Relaxed surfaces of Ni3PtSi4 (P21/m)

Miller indices refer to the conventional cell with roughly a = 5.3 Å, b = 3.4 Å, c = 11.5 Å, beta = 90.4°. A slab's termination, or an adsorbate's site, needn't be the most stable one. Unless it was free, the lattice is the bulk crystal's, which may come from another functional.

A (012) slab (18 Ni, 6 Pt and 24 Si atoms), relaxed in RPBE:
48
Lattice="5.3065 0 0 -0.0538 13.492 0 0 0 22.275" pbc="T T F"
Si 4.269 1.537 7.264
Si 3.478 5.068 7.314
Si 3.494 11.513 7.298
Si 4.346 8.306 7.485
Ni 2.624 2.941 8.106
Pt 5.246 12.976 8.073
Pt 5.231 3.596 8.168
Ni 5.26 6.329 8.219
Ni 2.611 9.604 8.243
Ni 2.691 0.157 8.333
Ni 2.692 6.965 8.479
Ni 5.204 10.246 8.468
Si 1.01 1.558 9.002
Si 1.674 4.98 9.076
Si 1.703 11.608 9.103
Si 0.94 8.279 9.169
Si 3.581 3.478 10.123
Si 4.301 6.796 10.235
Si 3.573 10.047 10.235
Si 4.143 13.474 10.159
Ni 2.607 1.436 10.915
Ni -0.001 4.809 10.958
Ni 2.592 8.111 11.056
Pt -0.013 11.508 11.057
Pt 5.266 1.984 11.218
Ni 2.661 5.381 11.219
Ni 5.254 8.683 11.317
Ni 2.646 12.056 11.36
Si 1.68 3.445 12.04
Si 0.951 6.696 12.04
Si 1.109 0.018 12.116
Si 1.672 10.014 12.152
Si 4.313 5.213 13.106
Si 3.55 1.884 13.172
Si 3.579 8.512 13.199
Si 4.242 11.934 13.273
Ni 0.048 3.246 13.807
Ni 2.56 6.527 13.796
Ni 2.561 13.335 13.942
Ni 2.642 3.888 14.032
Ni -0.007 7.163 14.056
Pt 0.021 9.896 14.107
Pt 0.006 0.516 14.202
Ni 2.628 10.551 14.169
Si 0.906 5.186 14.79
Si 1.758 1.979 14.977
Si 1.775 8.424 14.961
Si 0.983 11.954 15.011

A (012) slab with H added as an adsorbate (1 H, 36 Ni, 12 Pt and 48 Si atoms), relaxed in RPBE with the first 48 atoms held:
97
Lattice="10.6131 0 0 -0.0538 13.492 0 0 0 22.275" pbc="T T F"
Si 4.269 1.537 6.014
Si 9.576 1.537 6.014
Si 3.494 11.513 6.048
Si 8.801 11.513 6.048
Si 3.478 5.068 6.064
Si 8.784 5.068 6.064
Si 4.346 8.306 6.235
Si 9.653 8.306 6.235
Pt 5.246 12.976 6.823
Pt 10.553 12.976 6.823
Ni 2.624 2.941 6.856
Ni 7.931 2.941 6.856
Pt 5.231 3.596 6.918
Pt 10.538 3.596 6.918
Ni 5.26 6.329 6.969
Ni 10.566 6.329 6.969
Ni 2.611 9.604 6.993
Ni 7.917 9.604 6.993
Ni 2.691 0.157 7.083
Ni 7.998 0.157 7.083
Ni 2.692 6.965 7.229
Ni 7.999 6.965 7.229
Ni 5.204 10.246 7.218
Ni 10.511 10.246 7.218
Si 1.01 1.558 7.752
Si 6.317 1.558 7.752
Si 1.674 4.98 7.826
Si 6.98 4.98 7.826
Si 0.94 8.279 7.919
Si 6.246 8.279 7.919
Si 1.703 11.608 7.853
Si 7.01 11.608 7.853
Si 3.581 3.478 8.873
Si 8.887 3.478 8.873
Si 4.143 13.474 8.909
Si 9.45 13.474 8.909
Si 4.301 6.796 8.985
Si 9.608 6.796 8.985
Si 3.573 10.047 8.985
Si 8.88 10.047 8.985
Ni 2.607 1.436 9.665
Ni 7.913 1.436 9.665
Ni -0.001 4.809 9.708
Ni 5.306 4.809 9.708
Ni 2.592 8.111 9.806
Ni 7.898 8.111 9.806
Pt -0.013 11.508 9.807
Pt 5.293 11.508 9.807
Pt 5.266 1.983 9.97
Pt 10.573 1.987 9.967
Ni 2.661 5.378 9.973
Ni 7.968 5.379 9.972
Ni 5.255 8.679 10.068
Ni 10.554 8.684 10.065
Ni 7.957 12.05 10.113
Ni 2.646 12.059 10.11
Si 1.676 3.443 10.798
Si 6.986 3.441 10.791
Si 0.945 6.693 10.777
Si 6.259 6.696 10.792
Si 1.107 0.021 10.869
Si 6.424 0.015 10.869
Si 1.674 10.021 10.877
Si 6.977 10.011 10.901
Si 3.555 1.879 11.924
Si 8.865 1.876 11.928
Si 4.318 5.205 11.858
Si 9.63 5.205 11.864
Si 3.553 8.517 11.994
Si 8.9 8.511 11.953
Si 4.257 11.935 12.022
Si 9.564 11.921 12.035
Ni 2.557 6.513 12.515
Ni 7.873 6.523 12.536
Ni 0.052 3.239 12.576
Ni 5.358 3.242 12.563
Ni 2.566 13.328 12.691
Ni 7.876 13.324 12.694
Ni 2.643 3.884 12.789
Ni 7.95 3.886 12.78
Ni -0.006 7.147 12.804
Ni 5.296 7.161 12.804
Pt 0.043 9.883 12.885
Pt 5.331 9.887 12.857
Ni 7.941 10.544 12.91
Ni 2.628 10.564 12.883
Pt 0.011 0.508 12.967
Pt 5.32 0.512 12.955
Si 0.919 5.197 13.549
Si 6.219 5.188 13.542
Si 1.768 1.971 13.726
Si 7.073 1.975 13.728
Si 1.746 8.375 13.747
Si 7.084 8.416 13.707
Si 0.99 11.937 13.753
Si 6.295 11.945 13.763
H 2.167 8.368 15.188

A (012) slab with O added as an adsorbate (36 Ni, 1 O, 12 Pt and 48 Si atoms), relaxed in RPBE with the first 48 atoms held:
97
Lattice="10.6131 0 0 -0.0538 13.492 0 0 0 22.275" pbc="T T F"
Si 4.269 1.537 6.014
Si 9.576 1.537 6.014
Si 3.494 11.513 6.048
Si 8.801 11.513 6.048
Si 3.478 5.068 6.064
Si 8.784 5.068 6.064
Si 4.346 8.306 6.235
Si 9.653 8.306 6.235
Pt 5.246 12.976 6.823
Pt 10.553 12.976 6.823
Ni 2.624 2.941 6.856
Ni 7.931 2.941 6.856
Pt 5.231 3.596 6.918
Pt 10.538 3.596 6.918
Ni 5.26 6.329 6.969
Ni 10.566 6.329 6.969
Ni 2.611 9.604 6.993
Ni 7.917 9.604 6.993
Ni 2.691 0.157 7.083
Ni 7.998 0.157 7.083
Ni 2.692 6.965 7.229
Ni 7.999 6.965 7.229
Ni 5.204 10.246 7.218
Ni 10.511 10.246 7.218
Si 1.01 1.558 7.752
Si 6.317 1.558 7.752
Si 1.674 4.98 7.826
Si 6.98 4.98 7.826
Si 0.94 8.279 7.919
Si 6.246 8.279 7.919
Si 1.703 11.608 7.853
Si 7.01 11.608 7.853
Si 3.581 3.478 8.873
Si 8.887 3.478 8.873
Si 4.143 13.474 8.909
Si 9.45 13.474 8.909
Si 4.301 6.796 8.985
Si 9.608 6.796 8.985
Si 3.573 10.047 8.985
Si 8.88 10.047 8.985
Ni 2.607 1.436 9.665
Ni 7.913 1.436 9.665
Ni -0.001 4.809 9.708
Ni 5.306 4.809 9.708
Ni 2.592 8.111 9.806
Ni 7.898 8.111 9.806
Pt -0.013 11.508 9.807
Pt 5.293 11.508 9.807
Pt 10.575 1.953 9.935
Pt 5.253 1.978 9.967
Ni 2.658 5.404 9.976
Ni 7.953 5.384 9.972
Ni 5.247 8.677 10.079
Ni 10.566 8.697 10.053
Ni 2.636 12.059 10.082
Ni 7.955 12.058 10.12
Si 1.743 3.407 10.671
Si 6.974 3.431 10.774
Si 0.955 6.729 10.836
Si 6.252 6.694 10.807
Si 1.111 0.023 10.924
Si 6.41 0.022 10.857
Si 1.681 10.022 10.906
Si 6.981 10.01 10.899
Si 9.602 5.31 11.849
Si 8.867 1.869 11.894
Si 4.283 5.238 11.875
Si 3.461 1.859 12.021
Si 3.559 8.473 11.979
Si 8.915 8.517 11.957
Si 4.261 11.895 12.011
Si 9.579 12.011 12.044
Ni 0.011 3.331 12.22
Ni 5.315 3.244 12.535
Ni 7.852 6.552 12.579
Ni 2.607 13.242 12.616
Ni 2.608 3.873 12.679
Ni 7.954 3.913 12.735
Ni 2.507 6.509 12.674
Ni 7.859 13.355 12.688
Ni 5.303 7.16 12.832
Pt 5.302 0.524 12.931
Ni -0.006 7.135 12.918
Pt 0.02 9.936 12.872
Pt 5.329 9.88 12.856
Ni 2.632 10.518 12.942
Ni 7.943 10.585 12.9
Pt 0.08 0.614 13.068
Si 6.2 5.167 13.524
Si 0.867 5.063 13.628
Si 7.059 1.997 13.664
Si 1.757 8.446 13.727
Si 7.101 8.453 13.712
Si 1.035 12.015 13.727
Si 6.275 11.965 13.746
Si 1.132 2.631 14.081
O 0.736 4.048 15.026

A (012) slab with O added as an adsorbate (36 Ni, 1 O, 12 Pt and 48 Si atoms), relaxed in RPBE with the first 48 atoms held:
97
Lattice="10.6131 0 0 -0.0538 13.492 0 0 0 22.275" pbc="T T F"
Si 4.269 1.537 6.014
Si 9.576 1.537 6.014
Si 3.494 11.513 6.048
Si 8.801 11.513 6.048
Si 3.478 5.068 6.064
Si 8.784 5.068 6.064
Si 4.346 8.306 6.235
Si 9.653 8.306 6.235
Pt 5.246 12.976 6.823
Pt 10.553 12.976 6.823
Ni 2.624 2.941 6.856
Ni 7.931 2.941 6.856
Pt 5.231 3.596 6.918
Pt 10.538 3.596 6.918
Ni 5.26 6.329 6.969
Ni 10.566 6.329 6.969
Ni 2.611 9.604 6.993
Ni 7.917 9.604 6.993
Ni 2.691 0.157 7.083
Ni 7.998 0.157 7.083
Ni 2.692 6.965 7.229
Ni 7.999 6.965 7.229
Ni 5.204 10.246 7.218
Ni 10.511 10.246 7.218
Si 1.01 1.558 7.752
Si 6.317 1.558 7.752
Si 1.674 4.98 7.826
Si 6.98 4.98 7.826
Si 0.94 8.279 7.919
Si 6.246 8.279 7.919
Si 1.703 11.608 7.853
Si 7.01 11.608 7.853
Si 3.581 3.478 8.873
Si 8.887 3.478 8.873
Si 4.143 13.474 8.909
Si 9.45 13.474 8.909
Si 4.301 6.796 8.985
Si 9.608 6.796 8.985
Si 3.573 10.047 8.985
Si 8.88 10.047 8.985
Ni 2.607 1.436 9.665
Ni 7.913 1.436 9.665
Ni -0.001 4.809 9.708
Ni 5.306 4.809 9.708
Ni 2.592 8.111 9.806
Ni 7.898 8.111 9.806
Pt -0.013 11.508 9.807
Pt 5.293 11.508 9.807
Pt 5.267 1.984 9.967
Pt 10.572 1.986 9.965
Ni 2.662 5.378 9.965
Ni 7.964 5.382 9.967
Ni 5.252 8.678 10.065
Ni 10.562 8.678 10.073
Ni 2.643 12.064 10.093
Ni 7.953 12.053 10.107
Si 1.678 3.442 10.792
Si 6.985 3.444 10.791
Si 0.961 6.689 10.792
Si 6.257 6.698 10.793
Si 1.109 0.02 10.867
Si 6.42 0.016 10.868
Si 1.684 10.018 10.887
Si 6.979 10.007 10.896
Si 3.556 1.881 11.92
Si 8.855 1.874 11.924
Si 4.304 5.213 11.869
Si 9.615 5.203 11.856
Si 3.54 8.507 11.992
Si 8.894 8.507 11.956
Si 4.241 11.935 12.021
Si 9.549 11.922 12.027
Ni 7.866 6.523 12.543
Ni 0.044 3.233 12.566
Ni 5.356 3.244 12.564
Ni 2.549 6.521 12.573
Ni 2.564 13.338 12.693
Ni 7.868 13.323 12.696
Ni 2.643 3.875 12.784
Ni 7.944 3.881 12.786
Ni -0.008 7.141 12.798
Ni 5.295 7.162 12.805
Pt 0.049 9.882 12.845
Pt 5.332 9.883 12.825
Ni 7.938 10.541 12.908
Ni 2.638 10.551 12.885
Pt 0.005 0.509 12.96
Pt 5.315 0.511 12.955
Si 0.904 5.176 13.518
Si 6.21 5.191 13.539
Si 1.764 1.967 13.716
Si 7.068 1.968 13.726
Si 7.076 8.421 13.71
Si 0.995 11.932 13.709
Si 6.284 11.935 13.746
Si 1.692 8.377 13.898
O 2.149 8.417 15.389

A (012) slab (36 Ni, 12 Pt and 48 Si atoms), relaxed in RPBE with the first 48 atoms held:
96
Lattice="10.6131 0 0 -0.0538 13.492 0 0 0 22.275" pbc="T T F"
Si 4.269 1.537 6.014
Si 9.576 1.537 6.014
Si 3.494 11.513 6.048
Si 8.801 11.513 6.048
Si 3.478 5.068 6.064
Si 8.784 5.068 6.064
Si 4.346 8.306 6.235
Si 9.653 8.306 6.235
Pt 5.246 12.976 6.823
Pt 10.553 12.976 6.823
Ni 2.624 2.941 6.856
Ni 7.931 2.941 6.856
Pt 5.231 3.596 6.918
Pt 10.538 3.596 6.918
Ni 5.26 6.329 6.969
Ni 10.566 6.329 6.969
Ni 2.611 9.604 6.993
Ni 7.917 9.604 6.993
Ni 2.691 0.157 7.083
Ni 7.998 0.157 7.083
Ni 2.692 6.965 7.229
Ni 7.999 6.965 7.229
Ni 5.204 10.246 7.218
Ni 10.511 10.246 7.218
Si 1.01 1.558 7.752
Si 6.317 1.558 7.752
Si 1.674 4.98 7.826
Si 6.98 4.98 7.826
Si 0.94 8.279 7.919
Si 6.246 8.279 7.919
Si 1.703 11.608 7.853
Si 7.01 11.608 7.853
Si 3.581 3.478 8.873
Si 8.887 3.478 8.873
Si 4.143 13.474 8.909
Si 9.45 13.474 8.909
Si 4.301 6.796 8.985
Si 9.608 6.796 8.985
Si 3.573 10.047 8.985
Si 8.88 10.047 8.985
Ni 2.607 1.436 9.665
Ni 7.913 1.436 9.665
Ni -0.001 4.809 9.708
Ni 5.306 4.809 9.708
Ni 2.592 8.111 9.806
Ni 7.898 8.111 9.806
Pt -0.013 11.508 9.807
Pt 5.293 11.508 9.807
Pt 5.266 1.984 9.967
Pt 10.572 1.983 9.969
Ni 2.66 5.378 9.97
Ni 7.966 5.379 9.97
Ni 5.254 8.681 10.068
Ni 10.561 8.681 10.068
Ni 2.646 12.055 10.106
Ni 7.952 12.056 10.105
Si 1.682 3.438 10.793
Si 6.986 3.44 10.792
Si 0.953 6.693 10.796
Si 6.259 6.694 10.796
Si 1.114 0.018 10.868
Si 6.415 0.018 10.867
Si 1.673 10.015 10.904
Si 6.978 10.015 10.905
Si 3.546 1.876 11.938
Si 8.856 1.876 11.922
Si 4.312 5.204 11.862
Si 9.62 5.207 11.864
Si 3.578 8.505 11.952
Si 8.884 8.505 11.952
Si 4.244 11.925 12.026
Si 9.547 11.925 12.022
Ni 7.865 6.518 12.55
Ni 0.045 3.236 12.555
Ni 5.356 3.237 12.561
Ni 2.56 6.52 12.551
Ni 2.56 13.318 12.699
Ni 7.868 13.326 12.693
Ni 2.641 3.885 12.785
Ni 7.948 3.882 12.782
Ni -0.007 7.156 12.811
Ni 5.298 7.153 12.811
Pt 0.021 9.886 12.857
Pt 5.328 9.885 12.86
Ni 2.627 10.543 12.924
Ni 7.934 10.543 12.923
Pt 0.006 0.508 12.952
Pt 5.315 0.508 12.954
Si 0.903 5.174 13.549
Si 6.214 5.176 13.55
Si 1.748 1.979 13.737
Si 7.068 1.97 13.73
Si 1.774 8.415 13.718
Si 7.081 8.414 13.718
Si 0.976 11.946 13.762
Si 6.288 11.946 13.768

A (012) slab with C added as an adsorbate (1 C, 18 Ni, 6 Pt and 24 Si atoms), relaxed in RPBE with the first 28 atoms held:
49
Lattice="5.3065 0 0 -0.0538 13.492 0 0 0 22.275" pbc="T T F"
Si 4.269 1.538 6.014
Si 3.495 11.512 6.048
Si 3.477 5.069 6.064
Si 4.346 8.308 6.235
Pt 5.246 12.977 6.823
Ni 2.625 2.942 6.854
Pt 5.231 3.597 6.917
Ni 5.259 6.33 6.968
Ni 2.611 9.605 6.994
Ni 2.691 0.158 7.083
Ni 2.693 6.965 7.229
Ni 5.204 10.247 7.22
Si 1.011 1.559 7.751
Si 1.673 4.98 7.825
Si 0.94 8.279 7.919
Si 1.703 11.609 7.852
Si 3.581 3.478 8.872
Si 4.144 13.474 8.909
Si 4.302 6.796 8.985
Si 3.573 10.047 8.986
Ni 2.607 1.436 9.665
Ni -0.001 4.808 9.708
Ni 2.592 8.111 9.807
Pt -0.013 11.508 9.807
Pt 5.266 1.984 9.968
Ni 2.661 5.381 9.968
Ni 5.254 8.684 10.067
Ni 2.646 12.056 10.11
Si 0.932 6.692 10.736
Si 1.686 3.429 10.778
Si 1.118 0.015 10.88
Si 1.691 10.021 10.916
Si 4.333 5.196 11.843
Si 3.56 1.846 11.938
Si 3.563 8.504 11.95
Si 4.23 11.896 12.039
Ni 2.548 6.487 12.483
Ni 0.043 3.24 12.632
Ni 2.67 3.843 12.748
Ni -0.012 7.152 12.738
Ni 2.566 13.296 12.719
Pt 0.032 9.872 12.859
Pt 0.01 0.49 12.971
Ni 2.64 10.487 13.017
Si 0.95 5.109 13.605
Si 1.781 1.946 13.736
Si 1.778 8.423 13.794
Si 0.973 11.927 13.761
C 1.377 6.734 14.233

A (012) slab with C added as an adsorbate (1 C, 18 Ni, 6 Pt and 24 Si atoms), relaxed in RPBE with the first 28 atoms held:
49
Lattice="5.3065 0 0 -0.0538 13.492 0 0 0 22.275" pbc="T T F"
Si 4.269 1.538 6.014
Si 3.495 11.512 6.048
Si 3.477 5.069 6.064
Si 4.346 8.308 6.235
Pt 5.246 12.977 6.823
Ni 2.625 2.942 6.854
Pt 5.231 3.597 6.917
Ni 5.259 6.33 6.968
Ni 2.611 9.605 6.994
Ni 2.691 0.158 7.083
Ni 2.693 6.965 7.229
Ni 5.204 10.247 7.22
Si 1.011 1.559 7.751
Si 1.673 4.98 7.825
Si 0.94 8.279 7.919
Si 1.703 11.609 7.852
Si 3.581 3.478 8.872
Si 4.144 13.474 8.909
Si 4.302 6.796 8.985
Si 3.573 10.047 8.986
Ni 2.607 1.436 9.665
Ni -0.001 4.808 9.708
Ni 2.592 8.111 9.807
Pt -0.013 11.508 9.807
Pt 5.266 1.984 9.968
Ni 2.661 5.381 9.968
Ni 5.254 8.684 10.067
Ni 2.646 12.056 10.11
Si 1.087 0.004 10.798
Si 1.682 3.456 10.835
Si 0.95 6.693 10.8
Si 1.666 10.006 10.913
Si 3.522 1.906 11.888
Si 4.299 5.154 11.888
Si 3.607 8.514 11.975
Si 4.253 11.876 12.015
Ni 0.066 3.226 12.61
Ni 2.578 6.498 12.553
Ni 2.561 13.294 12.603
Pt 5.254 0.503 12.822
Ni -0.001 7.153 12.824
Ni 2.639 3.804 12.907
Ni 2.63 10.512 12.922
Pt 0.01 9.913 13.024
Si 0.911 5.177 13.533
Si 1.805 8.405 13.699
Si 1.77 1.869 13.827
Si 1.072 11.966 13.846
C 1.565 0.149 14.398
